Relaxed structures from a DFT study of Li on Ga's site in GaN (P63mc)

They can include metastable forms, forms that only their symmetry keeps from distorting, and reference structures, such as a clean host or a free molecule. Many lattices were held, and may come from another functional. Learned potentials proposed many of the starting structures, and made any amorphous part.

A supercell with the defect (77 Ga, 1 Li and 78 N atoms, charge -2), relaxed in r2SCAN:
156
Lattice="11.1438 -2.7574 5.1846 -1.592 -8.2721 10.3692 6.3679 -5.5148 -10.3692" pbc="T T T"
N 7.963 -6.441 -8.414
Ga 6.368 -7.343 -7.785
N 6.365 -7.354 -5.825
N 9.546 -7.356 -5.824
N 12.715 -7.349 -5.821
N 4.761 -4.605 -5.812
Ga 6.368 -9.191 -5.181
Ga 4.774 -6.434 -5.182
Ga 7.956 -6.432 -5.186
Ga 11.139 -6.434 -5.186
N 6.373 -9.193 -3.242
N 9.553 -9.192 -3.231
N 12.735 -9.193 -3.232
N 15.916 -9.197 -3.23
N 4.776 -6.441 -3.226
N 7.957 -6.437 -3.229
N 11.139 -6.435 -3.23
N 3.182 -3.675 -3.228
N 6.366 -3.677 -3.242
Ga 7.953 -10.115 -2.587
Ga 11.145 -10.109 -2.592
Ga 14.335 -10.106 -2.597
Ga 6.366 -7.366 -2.582
Ga 9.548 -7.355 -2.591
Ga 12.742 -7.35 -2.597
Ga 15.948 -7.336 -2.616
Ga 4.777 -4.597 -2.597
Ga 7.955 -4.595 -2.6
Ga 4.777 -10.119 -2.544
N 6.44 -12.908 -0.662
N 4.778 -10.03 -0.661
N 7.968 -10.108 -0.638
N 11.149 -10.108 -0.638
N 14.327 -10.113 -0.641
N 9.556 -7.351 -0.637
N 12.734 -7.352 -0.639
N 3.169 -7.338 -0.634
N 6.385 -7.339 -0.633
N 4.782 -4.602 -0.64
N 7.965 -4.589 -0.644
N 11.145 -4.595 -0.645
N 3.192 -1.859 -0.634
Ga 7.927 -11.965 -0.009
Ga 11.151 -11.951 0.003
Ga 14.333 -11.952 0.002
Li 4.777 -11.949 -0.003
Ga 3.215 -9.216 -0.01
Ga 6.34 -9.215 -0.009
Ga 9.546 -9.196 0
Ga 12.74 -9.19 0.001
Ga 4.778 -6.446 -0.006
Ga 7.961 -6.428 0.001
Ga 11.146 -6.433 0.001
Ga 14.33 -6.434 0
Ga 3.189 -3.682 -0.002
Ga 6.37 -3.677 0
Ga 1.59 -0.883 -0.011
N 14.326 -11.951 1.943
N 9.555 -3.678 1.941
N 9.553 -14.707 1.952
N 7.966 -11.95 1.956
N 4.774 -11.95 2.036
N 11.147 -11.948 1.956
N 3.18 -9.186 1.955
N 6.371 -9.187 1.956
N 9.554 -9.191 1.955
N 12.738 -9.191 1.954
N 1.589 -6.431 1.954
N 4.776 -6.434 1.952
N 7.962 -6.43 1.955
N 11.145 -6.434 1.954
N 3.187 -3.68 1.954
N 6.371 -3.676 1.954
Ga 6.336 -12.851 2.567
Ga 9.548 -12.865 2.587
Ga 12.742 -12.872 2.597
Ga 4.774 -10.146 2.567
Ga 7.952 -10.116 2.583
Ga 11.145 -10.112 2.592
Ga 14.33 -10.123 2.602
Ga 3.184 -7.361 2.587
Ga 6.369 -7.36 2.587
Ga 9.552 -7.351 2.592
Ga 12.736 -7.352 2.596
Ga 1.591 -4.593 2.59
Ga 4.779 -4.597 2.591
Ga 7.971 -4.588 2.601
Ga 11.144 -4.586 2.596
Ga 3.179 -1.833 2.587
Ga 6.375 -1.832 2.598
N 14.259 -15.664 4.523
N 9.553 -12.867 4.546
N 12.733 -12.866 4.546
N 1.592 -10.109 4.544
N 7.959 -10.11 4.545
N 11.14 -10.111 4.547
N 6.366 -7.356 4.545
N 9.552 -7.356 4.546
N 12.732 -7.351 4.548
N 3.181 -7.349 4.543
N 1.593 -4.594 4.54
N 4.776 -4.597 4.546
N 7.955 -4.614 4.55
N 11.144 -4.6 4.545
N 6.379 -12.876 4.556
N 4.773 -10.096 4.556
Ga 12.771 -14.722 5.175
Ga 7.958 -11.953 5.179
Ga 11.153 -11.957 5.182
Ga 4.774 -11.949 5.152
Ga 3.185 -9.189 5.185
Ga 6.362 -9.194 5.181
Ga 9.549 -9.194 5.182
Ga 12.734 -9.189 5.185
Ga 1.588 -6.433 5.186
Ga 4.775 -6.436 5.183
Ga 7.957 -6.435 5.183
Ga 11.143 -6.422 5.183
Ga 3.184 -3.677 5.183
Ga 6.377 -3.672 5.178
Ga 9.557 -3.637 5.175
N 12.728 -14.707 7.14
N 7.961 -11.947 7.137
N 11.143 -11.948 7.137
N 3.179 -9.188 7.141
N 6.368 -9.191 7.138
N 9.552 -9.191 7.135
N 1.594 -6.43 7.126
N 4.775 -6.435 7.137
N 7.959 -6.437 7.138
N 11.143 -6.434 7.137
Ga 9.551 -12.867 7.774
Ga 12.744 -12.873 7.768
Ga 1.583 -10.104 7.787
Ga 4.772 -10.112 7.771
Ga 7.96 -10.109 7.776
Ga 11.144 -10.111 7.775
Ga 6.367 -7.353 7.777
Ga 9.553 -7.351 7.775
Ga -0.006 -7.348 7.824
Ga 3.174 -7.348 7.787
N 4.778 -10.112 9.726
N 7.963 -10.107 9.724
N 11.143 -10.11 9.724
N 6.376 -7.353 9.726
N 9.556 -7.354 9.724
N 3.208 -7.348 9.735
Ga 7.963 -11.943 10.37
Ga 11.145 -11.948 10.372
Ga 3.179 -9.188 10.365
Ga 6.369 -9.191 10.37
Ga 9.553 -9.19 10.385
N 11.142 -11.952 12.312
N 6.366 -9.188 12.31
N 9.553 -9.191 12.317
Ga 7.968 -10.105 13.009
